Relaxed structures: Cmcm ZrGe2(010) on P6/mmm NdGa2(10-12)

5 cells of ZrGe2(010) on 2 of NdGa2(10-12), with [10-2] along [1-210]; the film is strained by +0.7% and −0.4% in the plane and +0.0% along its normal. The learned potential PET-MAD placed the film on the substrate, for up to three pairs of terminations. DFT then relaxed up to 6 Å on each side of the interface, with the rest of the substrate held and the rest of the film rigid, and the same atoms of each slab alone.

The interface (28 Ga, 40 Ge, 14 Nd and 20 Zr atoms), relaxed in r2SCAN+rVV10:
102
Lattice="8.464 0 0 0 8.4945 0 0 0 40.32" pbc="T T F"
Ga 2.111 8.278 6.789
Ga 6.343 8.278 6.789
Ga 4.227 0.938 7.334
Ga 8.459 0.938 7.334
Nd 4.231 6.347 7.522
Nd 8.463 6.347 7.522
Ga 4.229 3.207 8.352
Ga 8.461 3.207 8.352
Ga 2.112 4.297 8.986
Ga 6.345 4.297 8.986
Nd 2.119 1.252 9.607
Nd 6.351 1.252 9.607
Ga 2.113 6.59 9.89
Ga 6.345 6.59 9.89
Ga 4.228 7.535 10.755
Ga 8.46 7.535 10.755
Nd 0.004 4.41 11.421
Nd 4.236 4.41 11.421
Ga 0 1.146 12.09
Ga 4.232 1.146 12.09
Ga 2.116 2.2 12.707
Ga 6.348 2.2 12.707
Nd 2.116 7.501 13.325
Nd 6.348 7.501 13.325
Ga 2.109 4.328 13.927
Ga 6.344 4.285 14.018
Ga 0.003 5.401 14.48
Ga 4.214 5.374 14.537
Nd 4.185 2.201 15.118
Nd 0.04 2.207 15.169
Ga 0.024 7.406 15.827
Ga 4.192 7.42 15.815
Ga 2.107 0.128 16.311
Ga 6.33 0.09 16.257
Nd 6.343 5.436 17.116
Ga 6.361 2.351 17.29
Ga 2.071 2.227 17.796
Nd 2.113 5.507 17.811
Ga 4.303 3.334 18.338
Ga 8.389 3.471 18.298
Nd 4.259 0.223 18.547
Nd 8.346 0.076 18.573
Ge 6.533 5.709 20.409
Ge 4.018 4.817 20.531
Ge 2.271 1.367 20.622
Ge 1.474 4.029 20.615
Ge 4.92 2.264 20.717
Ge 7.401 3.098 20.681
Ge 0.591 6.496 20.703
Ge 3.025 7.287 20.701
Ge 5.961 8.253 20.817
Ge 8.312 0.677 21.241
Zr 3.166 3.07 22.815
Zr 4.904 6.508 22.823
Zr 8.261 4.8 22.859
Zr 1.541 8.125 23.045
Zr 6.544 1.449 23.082
Ge 4.035 0.54 23.609
Ge 5.71 3.99 23.595
Ge 2.358 5.589 23.621
Ge 7.418 7.332 23.646
Ge 0.671 2.26 23.666
Ge 2.351 1.403 25.393
Ge 7.429 3.102 25.393
Ge 4.044 4.8 25.393
Ge 0.658 6.499 25.393
Ge 5.737 8.198 25.393
Zr 8.276 0.554 26.12
Zr 4.89 2.252 26.12
Zr 1.505 3.951 26.12
Zr 6.583 5.65 26.12
Zr 3.197 7.349 26.12
Ge 4.045 0.552 28.301
Ge 6.583 1.401 28.307
Ge 0.659 2.251 28.301
Ge 3.198 3.1 28.307
Ge 5.737 3.95 28.301
Ge 8.276 4.799 28.307
Ge 2.352 5.649 28.301
Ge 4.891 6.497 28.307
Ge 7.43 7.348 28.301
Ge 1.505 8.196 28.307
Zr 2.348 1.4 30.461
Zr 7.426 3.099 30.461
Zr 4.04 4.798 30.461
Zr 0.655 6.496 30.461
Zr 5.733 8.195 30.461
Ge 8.273 0.552 31.26
Ge 4.888 2.251 31.26
Ge 1.502 3.95 31.26
Ge 6.58 5.649 31.26
Ge 3.195 7.348 31.26
Zr 4.042 0.551 33.293
Zr 0.656 2.25 33.293
Zr 5.735 3.949 33.293
Zr 2.349 5.648 33.293
Zr 7.428 7.347 33.293
Ge 6.582 1.399 33.383
Ge 3.197 3.098 33.383
Ge 8.275 4.797 33.383
Ge 4.89 6.495 33.383
Ge 1.504 8.194 33.383

The strained slab of Cmcm ZrGe2(010) alone (40 Ge and 20 Zr atoms), relaxed in r2SCAN+rVV10:
60
Lattice="8.464 0 0 0 8.4945 0 0 0 25.92" pbc="T T F"
Ge 8.233 0.601 6.538
Ge 4.847 2.3 6.538
Ge 1.462 3.998 6.538
Ge 6.54 5.697 6.538
Ge 3.154 7.396 6.538
Ge 2.308 1.45 6.681
Ge 7.387 3.149 6.681
Ge 4.001 4.848 6.681
Ge 0.615 6.546 6.681
Ge 5.694 8.245 6.681
Zr 6.54 1.45 8.918
Zr 3.154 3.148 8.918
Zr 8.233 4.847 8.918
Zr 4.847 6.546 8.918
Zr 1.462 8.245 8.918
Ge 4.001 0.6 9.467
Ge 0.615 2.299 9.467
Ge 5.694 3.998 9.467
Ge 2.308 5.697 9.467
Ge 7.387 7.396 9.467
Ge 2.308 1.449 11.285
Ge 7.387 3.148 11.285
Ge 4.001 4.847 11.285
Ge 0.615 6.546 11.285
Ge 5.694 8.245 11.285
Zr 8.233 0.6 12.012
Zr 4.847 2.299 12.012
Zr 1.462 3.998 12.012
Zr 6.54 5.697 12.012
Zr 3.155 7.396 12.012
Ge 4.002 0.599 14.194
Ge 6.541 1.447 14.199
Ge 0.616 2.298 14.194
Ge 3.155 3.146 14.199
Ge 5.695 3.997 14.194
Ge 8.233 4.845 14.199
Ge 2.309 5.696 14.194
Ge 4.848 6.544 14.199
Ge 7.388 7.395 14.194
Ge 1.462 8.243 14.199
Zr 2.305 1.446 16.353
Zr 7.383 3.145 16.353
Zr 3.998 4.844 16.353
Zr 0.612 6.543 16.353
Zr 5.69 8.242 16.353
Ge 8.23 0.598 17.152
Ge 4.845 2.297 17.152
Ge 1.459 3.996 17.152
Ge 6.538 5.695 17.152
Ge 3.152 7.394 17.152
Zr 3.999 0.598 19.185
Zr 0.614 2.297 19.185
Zr 5.692 3.996 19.185
Zr 2.306 5.695 19.185
Zr 7.385 7.394 19.185
Ge 6.54 1.445 19.275
Ge 3.154 3.144 19.275
Ge 8.233 4.843 19.275
Ge 4.847 6.542 19.275
Ge 1.461 8.241 19.275

The interface (28 Ga, 40 Ge, 14 Nd and 20 Zr atoms), relaxed in r2SCAN+rVV10:
102
Lattice="8.464 0 0 0 8.4945 0 0 0 40.32" pbc="T T F"
Ga 2.111 8.278 6.565
Ga 6.343 8.278 6.565
Ga 4.227 0.938 7.11
Ga 8.459 0.938 7.11
Nd 4.231 6.347 7.297
Nd 8.463 6.347 7.297
Ga 4.229 3.207 8.127
Ga 8.461 3.207 8.127
Ga 2.112 4.297 8.762
Ga 6.345 4.297 8.762
Nd 2.119 1.252 9.382
Nd 6.351 1.252 9.382
Ga 2.113 6.59 9.666
Ga 6.345 6.59 9.666
Ga 4.228 7.535 10.53
Ga 8.46 7.535 10.53
Nd 0.004 4.41 11.196
Nd 4.236 4.41 11.196
Ga 0 1.146 11.865
Ga 4.232 1.146 11.865
Ga 2.116 2.2 12.483
Ga 6.348 2.2 12.483
Nd 2.116 7.501 13.1
Nd 6.348 7.501 13.1
Ga 2.106 4.306 13.741
Ga 6.355 4.319 13.699
Ga 0.002 5.375 14.321
Ga 4.226 5.287 14.371
Nd 4.226 2.175 14.942
Nd 8.457 2.194 14.99
Ga 4.219 7.43 15.439
Ga 8.457 7.439 15.595
Ga 2.132 0.059 16.067
Ga 6.325 0.059 16.067
Nd 6.283 5.337 16.92
Nd 2.147 5.384 17.067
Ga 2.114 2.147 17.423
Ga 6.28 2.151 17.453
Ga 8.439 3.389 17.897
Ga 4.158 3.146 18.344
Nd 4.289 8.282 18.346
Nd 8.458 0.055 18.41
Ge 4.548 5.218 19.643
Ge 1.236 6.535 20.039
Ge 2.754 1.571 20.073
Ge 7.952 3.142 20.331
Ge 6.282 8.308 20.417
Zr 5.418 2.339 21.015
Zr 7.122 5.762 21.016
Zr 1.998 4.073 21.112
Zr 3.599 7.397 21.234
Zr 0.353 0.706 21.362
Ge 3.717 3.209 23.247
Ge 6.237 4.064 23.248
Ge 4.549 0.674 23.284
Ge 7.053 1.526 23.325
Ge 1.19 2.403 23.347
Ge 0.31 4.91 23.263
Ge 2.856 5.736 23.318
Ge 5.396 6.587 23.28
Ge 7.925 7.419 23.309
Ge 2.026 8.3 23.361
Zr 2.856 1.51 25.489
Zr 7.934 3.209 25.489
Zr 4.549 4.908 25.489
Zr 1.163 6.607 25.489
Zr 6.242 8.306 25.489
Ge 0.318 0.66 26.218
Ge 5.396 2.359 26.218
Ge 2.01 4.058 26.218
Ge 7.089 5.757 26.218
Ge 3.703 7.456 26.218
Ge 7.09 1.512 27.96
Ge 3.704 3.211 27.96
Ge 0.318 4.91 27.96
Ge 5.397 6.609 27.96
Ge 2.011 8.308 27.96
Zr 4.55 0.663 28.687
Zr 1.165 2.362 28.687
Zr 6.243 4.061 28.687
Zr 2.858 5.76 28.687
Zr 7.936 7.459 28.687
Ge 0.321 0.663 30.885
Ge 2.86 1.51 30.889
Ge 5.399 2.362 30.885
Ge 7.938 3.209 30.889
Ge 2.014 4.061 30.885
Ge 4.552 4.908 30.889
Ge 7.092 5.76 30.885
Ge 1.167 6.607 30.889
Ge 3.707 7.459 30.885
Ge 6.245 8.306 30.889
Zr 7.085 1.511 33.043
Zr 3.7 3.21 33.043
Zr 0.314 4.909 33.043
Zr 5.392 6.607 33.043
Zr 2.007 8.306 33.043
Ge 4.547 0.662 33.694
Ge 1.161 2.361 33.694
Ge 6.24 4.06 33.694
Ge 2.854 5.759 33.694
Ge 7.933 7.458 33.694

The strained slab of Cmcm ZrGe2(010) alone (40 Ge and 20 Zr atoms), relaxed in r2SCAN+rVV10:
60
Lattice="8.464 0 0 0 8.4945 0 0 0 26.88" pbc="T T F"
Ge 2.811 1.445 7.02
Ge 7.889 3.145 7.016
Ge 4.503 4.843 7.023
Ge 1.119 6.542 7.023
Ge 6.197 8.239 7.016
Zr 0.272 0.595 7.606
Zr 5.35 2.296 7.606
Zr 1.963 3.995 7.606
Zr 7.043 5.692 7.606
Zr 3.659 7.39 7.606
Ge 4.505 0.595 9.782
Ge 7.044 1.445 9.776
Ge 1.12 2.296 9.782
Ge 3.66 3.144 9.775
Ge 6.198 3.993 9.78
Ge 0.274 4.844 9.775
Ge 2.812 5.693 9.78
Ge 5.351 6.541 9.775
Ge 7.891 7.392 9.78
Ge 1.964 8.242 9.776
Zr 2.812 1.445 11.954
Zr 7.89 3.144 11.954
Zr 4.504 4.843 11.954
Zr 1.119 6.542 11.954
Zr 6.197 8.241 11.954
Ge 0.273 0.595 12.682
Ge 5.351 2.294 12.682
Ge 1.966 3.993 12.682
Ge 7.044 5.692 12.682
Ge 3.659 7.391 12.682
Ge 7.045 1.447 14.424
Ge 3.66 3.146 14.424
Ge 0.274 4.845 14.424
Ge 5.352 6.543 14.424
Ge 1.967 8.242 14.424
Zr 4.506 0.598 15.152
Zr 1.12 2.297 15.152
Zr 6.199 3.996 15.152
Zr 2.813 5.694 15.152
Zr 7.892 7.393 15.152
Ge 0.277 0.598 17.35
Ge 5.355 2.297 17.35
Ge 1.97 3.996 17.35
Ge 7.048 5.695 17.35
Ge 3.662 7.394 17.35
Ge 2.815 1.445 17.354
Ge 7.894 3.144 17.354
Ge 4.508 4.843 17.354
Ge 1.123 6.542 17.354
Ge 6.201 8.241 17.354
Zr 7.041 1.445 19.508
Zr 3.655 3.144 19.508
Zr 0.27 4.843 19.508
Zr 5.348 6.542 19.508
Zr 1.962 8.241 19.508
Ge 4.503 0.597 20.159
Ge 1.117 2.296 20.159
Ge 6.196 3.995 20.159
Ge 2.81 5.694 20.159
Ge 7.888 7.393 20.159

The interface (28 Ga, 40 Ge, 14 Nd and 20 Zr atoms), relaxed in r2SCAN+rVV10:
102
Lattice="8.464 0 0 0 8.4945 0 0 0 40.32" pbc="T T F"
Nd 2.104 3.291 6.595
Nd 6.336 3.291 6.595
Ga 2.11 8.429 7.163
Ga 6.342 8.429 7.163
Ga 4.224 1.223 7.379
Ga 8.456 1.223 7.379
Nd 4.227 6.535 8.236
Nd 8.459 6.535 8.236
Ga 4.225 3.324 8.811
Ga 8.457 3.324 8.811
Ga 2.109 4.403 9.489
Ga 6.341 4.403 9.489
Nd 2.117 1.216 10.201
Nd 6.349 1.216 10.201
Ga 2.108 6.524 10.727
Ga 6.34 6.524 10.727
Ga 4.224 7.556 11.391
Ga 8.456 7.556 11.391
Nd 0 4.339 12.085
Nd 4.232 4.339 12.085
Ga 0 1.146 12.702
Ga 4.232 1.146 12.702
Ga 2.116 2.2 13.319
Ga 6.348 2.2 13.319
Nd 2.13 7.492 13.93
Nd 6.335 7.48 13.877
Ga 6.342 4.294 14.546
Ga 2.117 4.309 14.586
Ga 8.462 5.432 15.08
Ga 4.246 5.378 15.179
Nd 0.013 2.15 15.716
Nd 4.141 2.167 15.798
Ga 4.29 7.557 16.291
Ga 8.404 7.633 16.253
Ga 2.133 8.438 17.105
Ga 6.328 8.451 17.402
Nd 6.615 5.309 17.56
Nd 1.922 5.47 17.627
Ga 6.096 2.352 18.046
Ga 2.256 1.99 18.413
Ga 8.403 2.911 18.604
Ga 4.264 4.024 18.614
Ge 1.907 7.91 19.784
Ge 6.967 1.017 20.071
Ge 0.224 4.698 20.101
Ge 5.213 6.137 20.14
Ge 3.508 2.742 20.547
Zr 6.163 3.557 20.94
Zr 7.79 7.067 20.927
Zr 4.416 0.181 21.029
Zr 1.022 1.885 21.058
Zr 2.757 5.364 21.063
Ge 6.956 5.326 23.132
Ge 1.01 6.196 23.148
Ge 6.11 7.86 23.149
Ge 0.168 0.212 23.159
Ge 2.731 1.06 23.178
Ge 5.263 1.918 23.166
Ge 7.791 2.779 23.159
Ge 1.857 3.632 23.203
Ge 4.419 4.469 23.17
Ge 3.571 7.028 23.18
Zr 6.948 1.073 25.351
Zr 3.562 2.772 25.351
Zr 0.177 4.471 25.351
Zr 5.255 6.17 25.351
Zr 1.87 7.869 25.351
Ge 4.41 0.223 26.079
Ge 1.024 1.922 26.079
Ge 6.102 3.621 26.079
Ge 2.717 5.32 26.079
Ge 7.795 7.019 26.079
Ge 2.717 1.075 27.821
Ge 7.796 2.773 27.821
Ge 4.41 4.472 27.821
Ge 1.025 6.171 27.821
Ge 6.103 7.87 27.821
Zr 0.178 0.226 28.549
Zr 5.257 1.925 28.549
Zr 1.871 3.623 28.549
Zr 6.95 5.322 28.549
Zr 3.564 7.021 28.549
Ge 4.413 0.226 30.746
Ge 1.027 1.925 30.746
Ge 6.106 3.624 30.746
Ge 2.72 5.322 30.746
Ge 7.799 7.021 30.746
Ge 6.952 1.073 30.751
Ge 3.566 2.772 30.751
Ge 0.18 4.471 30.751
Ge 5.259 6.17 30.751
Ge 1.873 7.869 30.751
Zr 2.713 1.073 32.904
Zr 7.792 2.772 32.904
Zr 4.406 4.471 32.904
Zr 1.02 6.17 32.904
Zr 6.099 7.869 32.904
Ge 0.175 0.225 33.556
Ge 5.253 1.924 33.556
Ge 1.868 3.623 33.556
Ge 6.946 5.321 33.556
Ge 3.561 7.02 33.556
